Relaxed surfaces of Ag3MnI6O18 (P-1)

Miller indices refer to the conventional cell with roughly a = 6.6 Å, b = 6.9 Å, c = 10.0 Å, alpha = 73.5°, beta = 72.2°, gamma = 81.3°. A slab's termination, or an adsorbate's site, needn't be the most stable one. Unless it was free, the lattice is the bulk crystal's, which may come from another functional.

A (001) slab (12 Ag, 24 I, 4 Mn and 72 O atoms, net moment 16 μB), relaxed in r2SCAN:
112
Lattice="6.8862 0 0 -1.8835 13.0894 0 0 0 32.8658" pbc="T T F"
O 5.678 2.267 7.599
O 4.652 8.799 7.577
Ag 0.003 0.055 7.801
O 2.662 12.922 7.842
O 3.567 6.243 7.999
I 4.117 1.592 8.193
I 3.178 8.015 8.207
O 2.088 10.196 8.735
O 3.12 3.642 8.771
Ag 0.422 3.29 9.217
Ag -0.671 9.658 9.186
O 1.5 1.047 9.269
O 0.61 7.658 9.306
O 4.57 11.373 9.471
O 5.583 4.835 9.556
I 3.816 4.898 9.901
I 2.786 11.394 9.887
O 4.62 1.43 9.963
O 3.7 8.008 9.995
O 1.281 5.291 10.606
O 0.3 11.814 10.589
I 0.246 6.78 10.847
I 1.189 0.219 10.897
O 3.809 3.726 11.416
O 2.826 10.286 11.404
O -0.316 2.62 11.721
O -1.312 9.203 11.744
Mn 4.435 1.969 11.805
Mn 3.431 8.48 11.817
O 2.309 1.21 11.927
O 1.317 7.745 11.986
O 5.047 0.175 12.192
O 4.075 6.708 12.212
I 0.782 3.658 12.772
I -0.178 10.204 12.773
O -0.292 5.101 13.033
O -1.21 11.698 13.003
O 4.16 2.405 13.662
I 4.066 5.537 13.681
O 3.175 8.948 13.659
I 3.13 12.096 13.667
O 1.359 12.119 14.044
O 2.296 5.537 14.078
O 0.53 2.822 14.375
O -0.448 9.41 14.391
Ag 0.649 7.227 14.545
Ag 1.598 0.681 14.576
O 5.675 0.193 14.887
O 4.719 6.739 14.891
I 4.807 2.379 15.398
I 3.837 8.924 15.393
O 4.229 4.13 15.641
O 3.248 10.672 15.63
O 3.32 1.69 16.156
O 2.363 8.227 16.166
Ag 1.914 3.913 16.422
Ag 0.95 10.427 16.444
O 0.502 6.114 16.7
O -0.456 12.65 16.71
O -0.384 3.668 17.235
O -1.365 10.21 17.225
I 5.913 5.416 17.472
I 4.944 11.961 17.468
O 5.959 1.058 17.979
O 5.031 7.601 17.975
Ag 3.15 0.57 18.289
Ag 2.215 7.114 18.321
O 3.312 4.93 18.475
O 2.334 11.518 18.491
O 1.505 2.222 18.822
O 0.568 8.804 18.787
I -0.266 2.244 19.199
O -0.311 5.392 19.206
I -1.202 8.804 19.184
O -1.295 11.935 19.204
O 3.157 9.24 19.833
O 4.074 2.643 19.863
I 3.042 4.136 20.093
I 2.082 10.682 20.094
O 6.587 1.076 20.674
O 5.676 7.632 20.654
O 2.439 0.041 20.939
O 1.548 6.595 20.88
Mn -0.567 5.86 21.049
O 4.177 5.137 21.122
O 3.181 11.72 21.144
Mn -1.57 12.371 21.06
O -0.944 10.614 21.45
O 0.039 4.055 21.461
I 3.559 1.032 21.968
I 2.618 7.56 22.019
O 2.565 2.526 22.277
O 1.584 9.05 22.26
O -0.835 6.332 22.87
O -1.755 12.91 22.903
I 0.078 2.947 22.979
I -0.951 9.442 22.964
O 4.167 9.505 23.31
O 5.181 2.968 23.395
O 3.248 0.204 23.597
O 2.254 6.682 23.559
Ag 2.442 11.051 23.649
Ag 3.536 4.682 23.68
O 0.776 4.144 24.131
O -0.256 10.698 24.095
I -0.313 6.325 24.659
I -1.252 12.748 24.673
O -0.703 8.097 24.867
O 0.202 1.418 25.024
Ag 4.745 1.196 25.065
O 5.099 5.541 25.289
O 4.072 12.074 25.267

A (021) slab (12 Ag, 24 I, 4 Mn and 72 O atoms, net moment 16 μB), relaxed in r2SCAN with the first 45 atoms held:
112
Lattice="6.6121 0 0 1.5427 18.5673 0 0 0 27.5903" pbc="T T F"
Ag 1.436 7.849 11.547
I 7.221 17.972 11.458
O 6.074 3.881 11.628
O 6.955 10.014 11.641
O 2.426 18.244 11.761
O 5 14.812 11.887
I 3.846 16.303 11.913
I 4.492 6.107 12.136
O 1.843 2.606 12.247
O 3.705 7.745 12.322
O 6.369 12.599 12.278
Mn 6.852 14.459 12.284
O 7.334 16.319 12.29
I 1.056 4.244 12.432
I 3.245 12.616 12.655
O 2.092 14.107 12.681
O 4.665 10.674 12.807
O 5.205 0.337 12.928
O 6.086 6.47 12.94
Ag 4.112 2.502 13.021
I 6.482 10.946 13.11
O 3.648 5.212 13.492
O 2.154 11.502 13.604
O 4.117 16.871 13.612
Ag 0.981 0.712 13.979
O 5.999 3.119 14.346
O 1.351 8.489 14.353
O 6.468 14.778 14.465
I 3.634 9.044 14.847
Ag 6.004 17.489 14.936
O 3.368 1.086 15.03
O 4.03 13.52 15.017
O 5.451 9.317 15.15
O 1.413 5.884 15.277
I 6.871 7.375 15.303
I 2.448 15.747 15.525
O 6.411 12.245 15.636
O 2.782 3.671 15.668
Mn 3.265 5.531 15.673
O 3.747 7.391 15.679
O 1.661 17.385 15.711
I 5.624 13.883 15.822
I 6.27 3.688 16.044
O 5.117 5.179 16.07
O 1.078 1.746 16.197
O 4.926 2.261 7.583
O 7.183 7.861 7.582
Ag 5.142 0.044 7.835
O 5.344 14.392 7.839
I 2.769 8.376 8.11
O 2.954 12.902 8.144
O 2.495 0.334 8.301
Ag 4.64 16.665 8.336
O 0.532 5.202 8.384
I 6.036 6.723 8.414
O 4.567 8.658 8.39
I 1.252 14.976 8.612
O 7.043 16.619 8.734
O 2.872 6.672 8.818
O 5.433 11.718 8.813
O 1.869 2.985 8.881
Mn 2.3 4.829 9.039
I 4.497 13.263 9.031
O 4.181 4.504 9.1
I 5.321 2.991 9.185
O 2.827 15.561 9.326
O 0.141 1.093 9.448
O 2.222 9.315 9.536
I 1.963 1.322 9.713
Ag 0.977 11.515 9.729
O 6.207 7.164 10.144
O 7.202 14.155 10.082
O 4.262 1.962 10.26
Ag 4.619 9.836 10.522
O 2.934 12.028 10.963
O 4.937 17.42 10.955
O 1.914 5.142 11.055
O 3.156 9.982 16.31
O 4.027 16.083 16.34
I 2.888 2.003 16.518
Ag 2.059 12.12 16.475
O 1.578 14.813 16.856
O 5.182 2.559 16.953
O 7.165 7.979 16.975
Ag 5.405 10.08 17.567
O 5.91 18.063 17.689
O 2.795 5.92 17.798
O 3.988 12.833 17.766
I 0.042 0.121 18.302
Ag 2.432 8.455 18.34
O 1.284 10.649 18.426
O 1.879 0.315 18.456
O 0.535 4.437 18.514
O 5.975 15.474 18.74
I 4.862 17.082 18.841
O 3.002 3.363 18.891
I 5.53 6.699 18.926
Mn 7.806 15.181 18.908
O 4.604 8.263 19.143
O 7.273 13.297 19.069
O 1.663 16.997 19.099
I 2.162 4.935 19.198
I 4.113 13.304 19.503
O 2.989 14.786 19.516
Ag 5.263 3.211 19.596
O 5.579 11.332 19.609
O 6.184 1.133 19.696
O 7.069 7.071 19.806
I 7.378 11.628 19.844
O 4.664 5.563 20.077
O 2.974 12.134 20.301
O 5.366 17.649 20.427

A (-112) slab (12 Ag, 24 I, 4 Mn and 72 O atoms, net moment 16 μB), relaxed in r2SCAN:
112
Lattice="10.2034 0 0 3.5177 12.9215 0 0 0 27.5976" pbc="T T F"
O 7.538 1.841 6.981
O 5.517 4.934 7.284
O 12.097 7.928 7.856
O 5.059 10.985 8.303
O 10.492 5.635 8.539
I 3.436 8.761 8.485
O 11.474 12.438 8.535
I 7.178 1.174 8.578
O 1.008 2.892 8.572
O 6.191 7.877 8.843
O 8.385 9.572 8.809
I 9.766 3.899 8.89
I 5.595 5.023 9.05
I 6.515 11.526 9.221
Ag 3.505 12.869 9.175
Ag 3.204 2.442 9.303
Mn 11.895 6.557 9.301
I 7.936 7.869 9.287
Ag 10.481 10.439 9.304
O 7.389 5.159 9.415
O 8.618 1.901 9.525
O 5.312 3.25 9.537
O 12.866 10.036 9.465
O 2.311 0.247 9.655
O 3.478 7.356 9.701
O 8.674 12.106 10.392
O 2.228 5.191 10.474
O 10.748 7.839 10.461
O 9.816 4.047 10.715
O 6.092 10.71 10.815
O 7.847 8.09 11.103
O 6.573 1.277 11.438
O 2.286 2.665 11.526
O 13.332 12.593 11.747
O 5.771 5.848 11.817
O 11.271 10.754 11.767
I 1.671 4.284 12.021
O 5.052 8.611 11.981
Ag 4.927 3.075 12.132
Ag 8.082 5.573 12.174
I 9.022 12.201 12.168
Ag 1.833 0.444 12.251
I 8.096 1.833 12.333
I 4.39 6.901 12.296
I 10.551 8.165 12.269
Mn 6.662 9.559 12.283
I 13.016 10.876 12.282
O 8.263 10.535 12.639
O 4.179 0.39 12.74
O 12.309 8.261 12.725
O 3.271 4.746 12.832
O 10.217 6.46 12.812
O 7.352 3.388 12.875
O 10.178 2.362 13.484
O 5.484 11.048 13.52
O 7.607 0.827 13.81
O 7.154 8.444 13.787
O 4.583 6.908 14.113
O 12.795 11.144 14.077
O 7.409 5.882 14.723
O 4.544 2.81 14.786
O 1.287 4.524 14.766
O 2.453 1.009 14.873
O 10.582 8.881 14.858
O 10.016 11.657 14.959
I 4.21 1.105 15.329
I 10.371 2.37 15.302
I 6.665 7.438 15.264
Ag 2.725 8.827 15.346
I 5.263 11.315 15.315
Mn 11.617 12.632 15.315
Ag 6.679 3.697 15.423
I 9.257 9.991 15.43
Ag 9.834 6.195 15.466
O 9.709 0.659 15.617
I 2.886 4.986 15.577
O 8.99 3.422 15.78
O 7.008 11.438 15.831
O 4.947 9.599 15.85
O 2.271 6.605 16.072
O 8.188 7.993 16.16
O 6.914 1.18 16.495
O 12.187 11.482 16.782
O 4.946 5.224 16.883
O 4.013 1.431 17.136
O 2.33 4.079 17.123
O 9.605 10.085 17.205
O 1.08 1.914 17.897
O 12.451 9.023 17.943
O 9.449 6.02 18.06
O 6.144 7.37 18.073
O 5.413 12.155 18.132
O 7.372 4.112 18.183
I 6.826 1.401 18.31
Mn 2.866 2.713 18.296
Ag 11.558 6.828 18.294
Ag 7.798 11.752 18.294
Ag 4.57 9.322 18.423
I 11.764 10.665 18.377
I 9.167 4.247 18.548
I 4.996 5.371 18.707
O 8.57 1.393 18.755
O 9.894 12.619 18.789
O 3.55 6.378 19.026
I 7.583 8.096 19.02
I 1.122 0.51 19.112
O 4.269 3.635 19.058
O 6.805 9.754 19.062
O 13.22 11.207 19.295
O 2.664 1.342 19.742
O 9.244 4.336 20.313
O 7.223 7.43 20.617

A (1-10) slab (9 Ag, 18 I, 3 Mn and 54 O atoms, net moment 12 μB), relaxed in r2SCAN:
84
Lattice="10.0173 0 0 -3.9524 9.4068 0 0 0 30.954" pbc="T T F"
O 3.289 0.045 7.839
O 3.769 7.557 7.79
I 2.383 8.719 7.849
O 7.125 0.918 8.012
I 2.723 1.378 8.862
O 1.831 8.459 9.548
Ag 5.04 7.268 9.561
O 7.768 3.445 9.656
O 1.359 0.742 9.867
O 4.073 1.578 10.102
O -2.807 7.159 10.308
I 8.127 1.825 10.351
Mn 5.053 0.23 11.14
O -0.471 8.473 11.138
O 6.485 1.522 11.165
Ag -1.853 4.919 11.344
O 4.18 5.709 11.43
O 4.641 8.874 11.426
I -2.232 8.251 11.618
O 8.903 2.473 11.866
I 4.453 4.055 12.102
O 1.996 8.382 12.232
O 0.53 5.029 12.561
O -1.78 6.803 12.697
I 3.765 8.144 12.838
O 6.051 4.322 12.935
O 4.545 1.371 12.986
Ag 0.918 2.777 13.019
O 3.336 4.013 13.548
I 0.424 6.482 13.621
O 5.949 7.854 13.591
O 1.962 0.821 13.78
Ag 7.156 2.4 13.783
O 7.717 0.099 14.05
I 3.602 1.138 14.537
O 2.072 6.429 14.541
I 6.39 6.426 14.704
O -0.732 2.725 14.882
O -0.602 5.812 14.979
O 0.115 8.841 14.964
O 4.612 6.272 15.218
Ag 0.041 0.411 15.477
Mn 3.074 5.114 15.477
O 1.535 3.956 15.736
O 6.032 1.387 15.989
O 6.749 4.416 15.975
O -3.138 7.504 16.072
I -0.243 3.803 16.25
O 4.075 3.799 16.413
I 2.545 9.09 16.416
O 2.383 0.723 16.904
O 8.138 0 17.174
Ag -1.009 7.828 17.171
I 5.723 3.746 17.333
O 0.198 2.374 17.363
O 2.811 6.215 17.406
Ag 5.229 7.451 17.935
O 0.096 5.906 18.019
O 1.603 8.857 17.968
I 2.382 2.084 18.116
O 7.927 3.425 18.257
O 5.617 5.199 18.393
O 4.151 1.846 18.722
I 1.694 6.173 18.852
O -2.755 7.755 19.088
I 8.379 1.977 19.336
O 1.507 1.354 19.528
O 1.967 4.519 19.523
Ag -2.018 5.309 19.61
Mn 5.046 0.592 19.814
O 6.619 1.755 19.816
O -0.338 8.706 19.789
O -1.063 3.07 20.646
I -1.98 8.403 20.603
O 2.074 8.65 20.852
O 8.74 0.079 21.087
O -1.621 6.783 21.298
O 4.316 1.769 21.406
Ag 1.107 2.96 21.393
I 3.424 8.85 22.092
O -0.978 9.31 22.942
O 6.81 0.776 23.115
I 3.764 1.509 23.105
O 2.378 2.671 23.163

A (101) slab (6 Ag, 12 I, 2 Mn and 36 O atoms, net moment 8 μB), relaxed in r2SCAN:
56
Lattice="6.8862 0 0 1.9031 10.022 0 0 0 27.5874" pbc="T T F"
O 6.905 1.561 7.442
I 5.164 2.003 7.374
O 4.324 0.426 7.541
O 7.307 4.706 8.473
O 8.244 8.463 8.926
Ag 1.009 0.3 9.003
O 4.706 2.8 8.957
I 1.539 3.914 9.603
I 6.712 8.965 9.721
O 4.857 6.715 9.979
O 7.341 2.613 10.333
O 5.482 0.539 10.403
O 4.248 9.662 10.697
Mn 5.213 2.43 10.822
Ag 2.638 7.42 10.893
O 1.578 5.119 10.967
O 4.754 4.219 11.159
O 7.054 8.058 11.276
I 5.525 5.895 11.445
O 3.139 2.159 11.461
I 2.033 0.846 12.06
O 5.811 2.066 12.608
O 4.208 6.441 12.567
Ag 2.513 4.562 13.075
O 2.39 8.895 13.11
O 3.079 0.067 13.335
I 7.527 9.318 13.409
O 6.628 4.608 13.461
O 6.889 7.8 14.126
I 5.991 3.09 14.178
O 1.65 2.319 14.252
O 4.241 3.513 14.478
Ag 4.118 7.846 14.513
O 5.804 0.32 14.979
O 2.423 5.966 15.02
I 2.696 1.54 15.527
O 1.589 0.226 16.126
I 7.992 6.513 16.142
O 6.464 4.349 16.311
O 1.878 8.189 16.428
O 5.053 7.289 16.621
Ag 3.994 4.988 16.694
Mn 8.305 9.978 16.766
O 2.383 2.746 16.891
O 6.132 1.847 17.185
O 6.176 9.795 17.255
O 1.774 5.692 17.608
I 6.805 3.443 17.866
I 5.092 8.494 17.985
Ag 3.719 2.086 18.584
O 1.925 9.608 18.63
O 5.273 3.944 18.662
O 6.211 7.702 19.114
O 0.404 1.96 20.046
O 4.709 0.825 20.146
I 6.451 0.383 20.213

A (010) slab (12 Ag, 24 I, 4 Mn and 72 O atoms, net moment 16 μB), relaxed in r2SCAN:
112
Lattice="10.0173 0 0 3.9935 12.6068 0 0 0 27.5799" pbc="T T F"
O 8.728 0.615 6.267
I 7.106 1.167 6.85
O 10.269 7.926 6.858
O 7.38 2.95 6.993
I 8.578 7.521 7.332
Ag 0.473 0.961 7.446
Ag 9.316 3.573 7.723
Ag 12.219 8.17 7.894
O 8.737 5.906 8.123
O 1.333 3.984 8.317
O 2.45 1.016 8.38
O 4.403 7.425 8.364
O 13.2 10.271 8.37
O 7.064 0.648 8.566
O 8.321 8.573 8.772
O 2.137 6.186 9.734
O 4.179 12.448 9.7
O 5.577 10.197 9.786
O 3.558 3.951 9.887
I 1.766 4.395 10.015
I 3.783 10.647 10.008
I 4.396 6.97 10.098
I 2.379 0.647 10.15
O 6.06 4.497 10.16
O 8.715 3.749 10.33
O 8.042 10.891 10.296
O 10.696 10.036 10.478
O 4.096 1.313 10.612
O 6.119 7.591 10.606
Mn 7.052 9.268 10.569
Mn 5.005 2.995 10.662
I 7.704 5.216 10.731
O 1.425 2.078 10.758
O 3.452 8.375 10.789
I 9.724 11.542 10.788
I 8.284 1.483 10.978
I 10.22 7.823 11.046
O 6.522 1.988 11.258
O 9.8 6.034 11.387
O 11.875 12.324 11.38
O 8.516 8.385 11.511
O 7.471 5.024 12.51
O 6.602 9.776 12.644
O 9.514 11.452 12.583
O 8.835 1.836 12.656
O 4.676 3.441 12.671
O 4.127 6.173 12.694
O 10.909 8.067 12.686
O 6.087 12.515 12.732
O 2.049 4.354 12.869
O 3.995 10.701 12.921
Ag 1.024 2.264 13.503
Ag 3.074 8.546 13.516
I 3.68 4.675 13.615
I 5.647 10.989 13.628
Ag 10.059 5.869 13.786
Ag 12.054 12.223 13.794
I 4.423 0.809 13.965
I 6.45 7.102 13.952
Ag 7.079 3.221 14.077
Ag 9.023 9.545 14.064
O 6.054 1.131 14.711
O 8.101 7.39 14.659
O 6.009 5.576 14.848
O 3.427 2.044 14.909
O 9.286 3.648 14.924
O 5.495 8.316 14.936
O 11.205 10.024 14.894
O 7.97 11.918 14.886
O 2.582 6.639 14.997
O 0.632 0.461 15.069
O 3.58 9.706 16.069
O 10.239 5.768 16.2
O 12.313 12.057 16.193
O 1.581 3.497 16.321
I 11.894 10.268 16.534
I 9.836 4.002 16.602
I 0.399 0.269 16.849
O 6.677 3.407 16.822
I 2.372 6.549 16.792
O 8.644 9.716 16.791
Mn 3.097 2.489 16.917
O 4.007 4.171 16.968
Mn 5.044 8.824 17.011
O 5.977 10.5 16.973
O 11.417 8.055 17.102
O 9.405 1.736 17.25
O 4.054 7.201 17.283
O 2.043 0.988 17.42
I 5.723 4.838 17.43
I 7.7 11.122 17.482
I 6.337 1.09 17.565
I 8.313 7.444 17.572
O 4.545 1.534 17.693
O 6.519 7.894 17.794
O 9.959 11.905 17.846
O 7.918 5.644 17.88
O 3.775 9.519 18.808
O 11.056 4.837 19.014
O 5.653 4.469 19.2
O 8.914 7.82 19.21
O 7.693 10.666 19.216
O 6.769 1.501 19.263
O 13.376 12.186 19.457
Ag 9.894 9.922 19.686
Ag 8.804 1.912 19.857
Ag 7.629 4.524 20.134
I 3.518 10.571 20.248
O 10.74 2.535 20.587
I 11.014 4.318 20.73
O 11.844 10.165 20.722
O 9.393 4.87 21.313

A (132) slab (15 Ag, 30 I, 5 Mn and 90 O atoms, net moment 20 μB), relaxed in r2SCAN:
140
Lattice="13.3918 0 0 1.0242 13.9344 0 0 0 27.2606" pbc="T T F"
O 12.291 13.391 6.904
I 11.221 1.162 7.477
O 9.479 1.386 7.965
O 5.544 7.642 8.381
I 3.777 7.905 8.448
O 1.048 7.883 8.478
I 11.499 11.522 8.452
O 4.837 3.407 8.748
O 7.137 1.914 8.924
O 4.411 0.179 9.001
O 12.135 1.073 9.017
O 0.641 5.128 9.002
O 7.302 4.647 9.11
Ag 2.81 4.261 9.153
O 10.449 12.818 9.219
Mn 8.299 0.514 9.268
Ag 2.689 1.474 9.425
O 10.749 10.131 9.35
O 12.999 11.703 9.422
O 3.714 9.388 9.512
O 3.342 6.578 9.625
O 8.237 8.606 9.592
Ag 1.803 10.753 9.636
I 6.299 3.336 9.819
I 0.556 6.784 9.827
O 12.157 7.107 9.897
I 8.182 10.36 9.986
O 7.974 13.314 9.951
O 6.377 10.603 10.349
O 1.256 2.615 10.609
I 12.913 3.215 10.636
I 7.034 6.813 10.559
I 6.181 13.61 10.573
O 10.203 3.644 10.741
O 9.268 1.02 11.012
O 1.704 12.658 11.067
O 1.15 9.155 11.218
Ag 11.829 9.401 11.234
Ag 12.842 13.515 11.193
O 5.449 1.282 11.35
O 6.041 5.495 11.436
Ag 10.713 6.089 11.42
O 4.041 11.349 11.404
O 3.018 0.035 11.489
O 6.015 8.091 11.481
Mn 5.03 9.72 11.452
O 8.885 10.389 11.642
O 3.739 4.217 11.7
O 12.299 1.936 11.796
O 13.125 4.604 11.781
O 8.37 6.71 11.774
I 9.608 2.53 12.038
I 3.929 5.962 12.21
O 7.896 3.112 12.251
I 3.034 12.632 12.285
O 3.651 8.799 12.459
O 2.094 6.193 12.637
O 11.382 12.303 12.714
I 1.826 9.027 12.891
I 9.629 12.747 12.916
I 2.928 2.403 12.96
O 10.649 8.013 13.101
O 6.793 12.85 13.054
O 6.142 10.15 13.323
O 10.314 4.714 13.383
O 12.883 9.44 13.382
O 1.943 10.773 13.401
O 13.087 6.841 13.47
Ag 8.396 8.802 13.505
Mn 0.766 5.241 13.63
Ag 7.462 5.241 13.63
Ag 6.527 1.681 13.755
O 1.836 3.642 13.79
O 8.781 0.332 13.937
O 2.041 1.043 13.879
O 4.609 5.768 13.877
O 14.005 13.644 13.86
O 4.275 2.47 14.159
O 9.155 11.567 14.206
I 11.995 8.08 14.301
I 6.319 11.67 14.344
I 13.097 1.456 14.37
O 4.566 12.114 14.547
O 12.829 4.289 14.624
O 11.272 1.684 14.802
O 7.027 7.37 15.009
I 12.914 11.785 14.976
I 10.994 4.52 15.05
I 5.315 7.952 15.222
O 6.553 3.773 15.487
O 1.798 5.878 15.479
O 2.625 8.546 15.464
O 6.038 0.093 15.619
O 11.185 6.266 15.561
Mn 9.893 0.763 15.809
O 8.908 2.391 15.779
Ag 4.21 4.393 15.84
O 8.883 4.987 15.825
O 11.905 10.448 15.771
O 9.474 9.201 15.911
O 11.906 13.068 15.857
Ag 3.095 1.082 16.026
O 0.382 1.328 16.043
Ag 3.106 10.902 16.068
O 5.656 9.462 16.249
O 14.244 11.759 16.193
O 4.72 6.839 16.519
I 2.01 7.268 16.624
I 7.889 3.67 16.702
O 13.668 7.867 16.651
I 9.766 10.807 16.687
O 9.57 13.814 16.912
I 6.741 0.122 17.275
O 7.974 11.103 17.309
O 2.766 3.375 17.363
I 0.975 3.699 17.433
I 8.625 7.147 17.442
O 11.581 3.905 17.635
Ag 14.145 13.664 17.625
O 11.21 1.094 17.749
O 6.687 1.877 17.668
Ag 12.234 9.009 17.835
O 2.948 12.715 17.838
O 4.175 0.351 17.91
Mn 6.624 9.969 17.993
O 5.499 11.599 18.041
Ag 12.114 6.222 18.107
O 7.621 5.836 18.151
O 2.788 9.41 18.244
O 0.891 5.355 18.259
O 7.786 8.569 18.337
O 10.513 10.303 18.26
O 10.086 7.076 18.512
O 0.483 2.6 18.782
I 11.146 2.578 18.812
I 4.448 12.895 18.808
O 9.379 2.841 18.88
O 5.444 9.096 19.296
I 3.702 9.321 19.783
O 3.657 11.026 20.356

A (011) slab (6 Ag, 12 I, 2 Mn and 36 O atoms, net moment 8 μB), relaxed in r2SCAN:
56
Lattice="6.6121 0 0 -2.0443 10.2179 0 0 0 26.3391" pbc="T T F"
I 2.59 6.973 6.719
O 0.906 7.491 7.003
O 2.623 5.223 7.172
O 3.559 0.234 7.945
O 3.578 7.762 8.041
I 5.744 0.906 8.269
O 0.92 1.35 8.396
Ag 3.708 4.29 8.844
O 5.155 2.382 9.1
I 0.344 9.657 9.076
O -0.794 5.217 9.645
O 3.734 10.007 9.73
O 1.413 8.302 9.774
Ag 0.988 2.947 10.142
Mn 3.275 8.102 10.133
O 2.478 0.517 10.524
O -1.483 7.863 10.469
O 2.86 6.258 10.672
I -0.394 6.376 10.944
O 3.437 3.626 11.07
Ag 4.391 1.502 11.657
O 1.102 4.633 11.803
I 2.905 5.04 12.07
O 2.929 9.009 12.082
O 0.1 1.696 12.282
O 5.169 5.769 12.324
I 0.898 0.106 12.691
O 0.474 8.017 12.985
O 2.468 0.742 13.354
I 2.044 8.653 13.648
O 4.386 2.99 14.015
O 2.843 7.063 14.057
I 0.037 3.72 14.269
O 4.581 9.968 14.257
O 1.84 4.126 14.536
Ag -1.449 7.257 14.682
O -0.495 5.134 15.269
I 3.337 2.384 15.395
O 0.082 2.501 15.667
O 0.464 8.242 15.815
O 4.426 0.897 15.87
Mn 6.28 0.658 16.206
Ag 1.955 5.813 16.197
O 1.529 0.457 16.566
O 3.776 8.97 16.609
O 3.736 3.542 16.694
O 4.399 6.377 17.239
I 0.555 9.321 17.263
Ag -0.766 4.47 17.495
O 2.022 7.41 17.943
I 3.81 7.853 18.07
O 5.977 0.997 18.299
O -0.617 8.525 18.394
O 0.319 3.537 19.167
O 2.037 1.269 19.336
I 0.352 1.787 19.62

A (112) slab (9 Ag, 18 I, 3 Mn and 54 O atoms, net moment 12 μB), relaxed in r2SCAN with the first 44 atoms held:
84
Lattice="8.8413 0 0 -0.4651 11.1828 0 0 0 29.7843" pbc="T T F"
O 1.663 10.323 11.547
I 6.129 7.971 11.83
O 1.678 6.963 12.101
O 7.659 10.412 12.272
I 3.169 11.091 12.252
O 8.11 3.786 12.625
I 0.772 2.792 12.707
O 7.304 6.905 12.703
O 6.074 1.081 12.873
I 3.765 5.193 12.868
O 5.268 4.2 12.951
I 0.903 8.077 13.323
O 5.255 8.757 13.304
O 2.858 1.023 13.474
I 7.249 0.014 13.746
O 2.408 8.845 14.029
O 2.861 4.087 14.063
O 8.582 1.188 14.167
O 4.198 6.338 14.261
Ag 7.168 5.194 14.362
O 0.533 6.854 14.622
Ag 4.583 2.555 14.892
Mn 4.351 8.146 14.892
O 8.168 9.439 15.162
Ag 1.534 11.098 15.422
O 4.504 9.954 15.523
O 0.584 3.922 15.617
O 6.305 1.023 15.721
O 6.293 7.447 15.755
I 1.918 5.095 16.039
O 6.308 4.087 16.31
O 3.447 7.536 16.48
I 7.799 8.215 16.461
O 3.899 0.91 16.834
O 3.093 4.029 16.912
I 4.937 11.099 16.916
I 8.394 2.317 17.077
O 1.397 9.388 17.081
O 1.056 1.324 17.159
I 5.533 5.201 17.532
O 1.043 5.881 17.513
O 7.023 9.33 17.683
I 2.572 8.321 17.954
O 7.038 5.969 18.237
O 0.242 9.784 7.043
I 1.389 11.011 7.663
O 6.083 9.595 8.196
O 2.677 9.979 8.372
I 8.18 8.007 8.726
O 0.94 7.198 8.848
O 0.994 0.575 9.086
I 5.165 10.784 9.183
O 7.291 6.838 9.821
O 6.989 0.525 9.972
O -0.37 9.253 10.054
Ag 2.588 8.241 10.204
O 4.597 9.624 10.492
Mn -0.294 11.072 10.724
O 4.01 1.074 10.92
Ag 0.026 5.484 10.913
Ag 6.415 2.681 11.291
O 0.182 1.651 11.36
O 4.807 6.803 11.403
O 1.647 3.898 11.544
O 7.52 1.212 18.24
O 0.143 3.459 18.424
O 3.895 9.49 18.381
Ag 2.752 2.428 18.494
O 5.157 4.036 18.864
Ag -0.166 10.809 18.871
Mn 0.155 5.221 19.06
O 4.104 6.668 19.292
Ag 6.113 8.052 19.58
O 0.23 7.04 19.73
O 2.177 4.585 19.813
O 1.41 9.454 19.964
I 3.536 5.508 20.601
O 8.173 4.535 20.699
O 7.761 9.094 20.936
I 0.521 8.286 21.058
O 6.025 6.313 21.412
O 2.618 6.698 21.589
I 7.313 5.281 22.121
O 8.46 6.508 22.741

A (111) slab (9 Ag, 18 I, 3 Mn and 54 O atoms, net moment 12 μB), relaxed in r2SCAN with the first 37 atoms held:
84
Lattice="8.8413 0 0 4.1648 9.3121 0 0 0 29.8131" pbc="T T F"
O 8.124 3.834 11.545
O 2.858 5.978 11.807
I 6.594 1.458 12.254
O 5.261 0.22 12.409
O 8.582 6.438 12.35
Ag 4.583 7.985 12.38
I 7.249 5.201 12.505
O 2.144 0.681 12.952
O 5.72 2.824 13.214
O 7.77 0.9 13.515
I 1.368 2.227 13.538
O 2.873 3.231 13.821
O 6.305 6.993 13.811
Ag 10.84 5.87 14.045
I 8.394 8.761 14.436
O 8.633 4.272 14.563
O 4.969 4.896 14.652
Mn 4.816 2.998 14.907
O 3.899 7.395 14.855
O 9.898 7.912 14.958
O 4.663 1.099 15.161
O 0.999 1.723 15.25
I 5.402 6.546 15.377
Ag 7.633 0.125 15.768
O 6.758 2.764 15.993
O 7.491 8.314 16.002
I 8.264 3.768 16.275
O 10.704 5.095 16.298
O 3.912 3.171 16.599
O 7.488 5.315 16.861
I 2.383 0.794 17.308
O 4.371 5.775 17.404
Ag 9.213 7.322 17.434
O 5.214 8.869 17.463
I 3.037 4.538 17.559
O 6.773 0.017 18.006
O 1.508 2.161 18.268
I 1.589 2.395 6.746
O 0.583 0.935 6.99
O 3.214 1.858 7.348
O 6.322 1.641 7.77
O 9.867 3.613 7.961
Ag 4.477 0.089 8.084
I 5.518 3.13 8.43
O 10.395 7.907 8.746
O 6.987 4.13 8.834
Ag 6.424 6.504 9.157
I 8.438 0.147 9.262
O 3.992 5.011 9.461
O 5.345 8.617 9.483
O 9.127 5.656 9.562
Mn 9.047 3.744 9.814
O 8.979 1.782 9.916
O 5.021 2.397 10.034
O 8.055 8.096 9.958
I 9.66 7.258 10.285
Ag 2.864 0.858 10.652
O 2.134 3.427 10.815
O 11.907 8.97 10.896
I 3.63 4.459 11.152
O 6.013 5.747 11.294
O 3.634 0.261 18.51
I 6.06 1.565 18.668
O 7.632 2.509 18.944
O 10.879 6.283 18.881
Ag 6.572 5.321 19.188
O 4.543 3.621 19.515
I 4.011 8.096 19.685
O 9.521 4.219 19.813
Mn 9.466 2.285 19.972
O 8.497 6.752 19.987
O 0.58 0.421 20.244
O 5.5 7.193 20.209
O 5.668 1.105 20.364
I 10.02 5.894 20.477
Ag 7.226 8.786 20.608
O 2.594 2.008 20.865
O 11.762 7.81 21.084
I 4.002 3.136 21.191
O 6.488 4.265 21.471
O 3.12 4.637 21.629
O 8.684 2.417 21.759
I 7.75 3.723 22.629
O 8.862 5.126 22.671
